Relaxed structures: La2IrGe3

In La2IrGe3, one La atom in 8 (next to 12 Ge) was replaced by K, Ba or Hf. All runs used one cell of 24 atoms, in which the atoms and the lattice relaxed.

La2IrGe3 (P6/mmm), relaxed in r2SCAN+SOC (our DFT code):
{"group": "P6/mmm", "cell": {"a": 8.546, "c": 4.356}, "sites": [["Ge", "6m", 0.1689, 0.3377, 0.5], ["Ir", "2d", "1/3", "2/3", 0.5], ["La", "1a", 0, 0, 0], ["La", "3f", 0, 0.5, 0]]}

La2IrGe3 (P6/mmm), relaxed in HSE12s (our DFT code):
{"group": "P6/mmm", "cell": {"a": 8.524, "c": 4.345}, "sites": [["Ge", "6m", 0.1691, 0.3381, 0.5], ["Ir", "2d", "1/3", "2/3", 0.5], ["La", "1a", 0, 0, 0], ["La", "3f", 0, 0.5, 0]]}

La2IrGe3 (P6/mmm), relaxed in rev-vdW-DF2 (CP2K):
{"group": "P6/mmm", "cell": {"a": 8.646, "c": 4.332}, "sites": [["Ge", "6m", 0.1692, 0.3384, 0.5], ["Ir", "2d", "1/3", "2/3", 0.5], ["La", "1a", 0, 0, 0], ["La", "3f", 0, 0.5, 0]]}

K substituting for La (next to 12 Ge) in La2IrGe3 (P6/mmm), 1 in 8, relaxed in r2SCAN (our DFT code):
{"group": "P6/mmm", "cell": {"a": 8.559, "c": 8.801}, "sites": [["Ge", "12o", 0.1697, 0.3393, 0.2553], ["Ir", "4h", "1/3", "2/3", 0.2464], ["K", "1a", 0, 0, 0], ["La", "1b", 0, 0, 0.5], ["La", "3f", 0, 0.5, 0], ["La", "3g", 0, 0.5, 0.5]]}

K substituting for La (next to 12 Ge) in La2IrGe3 (P6/mmm), 1 in 8, relaxed in PBEsol (our DFT code):
{"group": "P6/mmm", "cell": {"a": 8.522, "c": 8.578}, "sites": [["Ge", "12o", 0.1691, 0.3382, 0.256], ["Ir", "4h", "1/3", "2/3", 0.2452], ["K", "1a", 0, 0, 0], ["La", "1b", 0, 0, 0.5], ["La", "3f", 0, 0.5, 0], ["La", "3g", 0, 0.5, 0.5]]}

K substituting for La (next to 12 Ge) in La2IrGe3 (P6/mmm), 1 in 8, relaxed in r2SCAN+SOC (our DFT code):
{"group": "P6/mmm", "cell": {"a": 8.556, "c": 8.8}, "sites": [["Ge", "12o", 0.1696, 0.3392, 0.255], ["Ir", "4h", "1/3", "2/3", 0.2468], ["K", "1a", 0, 0, 0], ["La", "1b", 0, 0, 0.5], ["La", "3f", 0, 0.5, 0], ["La", "3g", 0, 0.5, 0.5]]}

K substituting for La (next to 12 Ge) in La2IrGe3 (P6/mmm), 1 in 8, relaxed in HSE06 (our DFT code):
{"group": "P6/mmm", "cell": {"a": 8.545, "c": 8.772}, "sites": [["Ge", "12o", 0.1697, 0.3395, 0.2556], ["Ir", "4h", "1/3", "2/3", 0.2461], ["K", "1a", 0, 0, 0], ["La", "1b", 0, 0, 0.5], ["La", "3f", 0, 0.5, 0], ["La", "3g", 0, 0.5, 0.5]]}

Ba substituting for La (next to 12 Ge) in La2IrGe3 (P6/mmm), 1 in 8, relaxed in r2SCAN (our DFT code):
{"group": "P6/mmm", "cell": {"a": 8.584, "c": 8.827}, "sites": [["Ba", "1a", 0, 0, 0], ["Ge", "12o", 0.1703, 0.3405, 0.2554], ["Ir", "4h", "1/3", "2/3", 0.2487], ["La", "1b", 0, 0, 0.5], ["La", "3f", 0, 0.5, 0], ["La", "3g", 0, 0.5, 0.5]]}

Ba substituting for La (next to 12 Ge) in La2IrGe3 (P6/mmm), 1 in 8, relaxed in PBEsol (our DFT code):
{"group": "P6/mmm", "cell": {"a": 8.538, "c": 8.612}, "sites": [["Ba", "1a", 0, 0, 0], ["Ge", "12o", 0.1696, 0.3391, 0.2553], ["Ir", "4h", "1/3", "2/3", 0.2492], ["La", "1b", 0, 0, 0.5], ["La", "3f", 0, 0.5, 0], ["La", "3g", 0, 0.5, 0.5]]}

Ba substituting for La (next to 12 Ge) in La2IrGe3 (P6/mmm), 1 in 8, relaxed in r2SCAN+SOC (our DFT code):
{"group": "P6/mmm", "cell": {"a": 8.581, "c": 8.83}, "sites": [["Ba", "1a", 0, 0, 0], ["Ge", "12o", 0.1703, 0.3406, 0.2553], ["Ir", "4h", "1/3", "2/3", 0.2489], ["La", "1b", 0, 0, 0.5], ["La", "3f", 0, 0.5, 0], ["La", "3g", 0, 0.5, 0.5]]}

Ba substituting for La (next to 12 Ge) in La2IrGe3 (P6/mmm), 1 in 8, relaxed in HSE06 (our DFT code):
{"group": "P6/mmm", "cell": {"a": 8.568, "c": 8.788}, "sites": [["Ba", "1a", 0, 0, 0], ["Ge", "12o", 0.1702, 0.3405, 0.255], ["Ir", "4h", "1/3", "2/3", 0.2491], ["La", "1b", 0, 0, 0.5], ["La", "3f", 0, 0.5, 0], ["La", "3g", 0, 0.5, 0.5]]}

Hf substituting for La (next to 12 Ge) in La2IrGe3 (P6/mmm), 1 in 8, relaxed in r2SCAN (our DFT code):
{"group": "P6/mmm", "cell": {"a": 8.49, "c": 8.514}, "sites": [["Ge", "12o", 0.1667, 0.3334, 0.2446], ["Hf", "1a", 0, 0, 0], ["Ir", "4h", "1/3", "2/3", 0.2465], ["La", "1b", 0, 0, 0.5], ["La", "3f", 0, 0.5, 0], ["La", "3g", 0, 0.5, 0.5]]}

Hf substituting for La (next to 12 Ge) in La2IrGe3 (P6/mmm), 1 in 8, relaxed in PBEsol (our DFT code):
{"group": "P6/mmm", "cell": {"a": 8.466, "c": 8.285}, "sites": [["Ge", "12o", 0.1664, 0.3328, 0.2447], ["Hf", "1a", 0, 0, 0], ["Ir", "4h", "1/3", "2/3", 0.2454], ["La", "1b", 0, 0, 0.5], ["La", "3f", 0, 0.5, 0], ["La", "3g", 0, 0.5, 0.5]]}

Hf substituting for La (next to 12 Ge) in La2IrGe3 (P6/mmm), 1 in 8, relaxed in r2SCAN+SOC (our DFT code):
{"group": "P6/mmm", "cell": {"a": 8.487, "c": 8.522}, "sites": [["Ge", "12o", 0.1667, 0.3335, 0.2446], ["Hf", "1a", 0, 0, 0], ["Ir", "4h", "1/3", "2/3", 0.2463], ["La", "1b", 0, 0, 0.5], ["La", "3f", 0, 0.5, 0], ["La", "3g", 0, 0.5, 0.5]]}

Hf substituting for La (next to 12 Ge) in La2IrGe3 (P6/mmm), 1 in 8, relaxed in HSE06 (our DFT code):
{"group": "P6/mmm", "cell": {"a": 8.482, "c": 8.468}, "sites": [["Ge", "12o", 0.1669, 0.3337, 0.2445], ["Hf", "1a", 0, 0, 0], ["Ir", "4h", "1/3", "2/3", 0.2465], ["La", "1b", 0, 0, 0.5], ["La", "3f", 0, 0.5, 0], ["La", "3g", 0, 0.5, 0.5]]}

Hf substituting for La (next to 12 Ge) in La2IrGe3 (P6/mmm), 1 in 8, relaxed in HSE12s (our DFT code):
{"group": "P6/mmm", "cell": {"a": 8.47, "c": 8.495}, "sites": [["Ge", "12o", 0.167, 0.3341, 0.2445], ["Hf", "1a", 0, 0, 0], ["Ir", "4h", "1/3", "2/3", 0.2465], ["La", "1b", 0, 0, 0.5], ["La", "3f", 0, 0.5, 0], ["La", "3g", 0, 0.5, 0.5]]}

Hf substituting for La (next to 12 Ge) in La2IrGe3 (P6/mmm), 1 in 8, relaxed in rev-vdW-DF2 (CP2K):
{"group": "P6/mmm", "cell": {"a": 8.597, "c": 8.469}, "sites": [["Ge", "12o", 0.1671, 0.3343, 0.245], ["Hf", "1a", 0, 0, 0], ["Ir", "4h", "1/3", "2/3", 0.2459], ["La", "1b", 0, 0, 0.5], ["La", "3f", 0, 0.5, 0], ["La", "3g", 0, 0.5, 0.5]]}
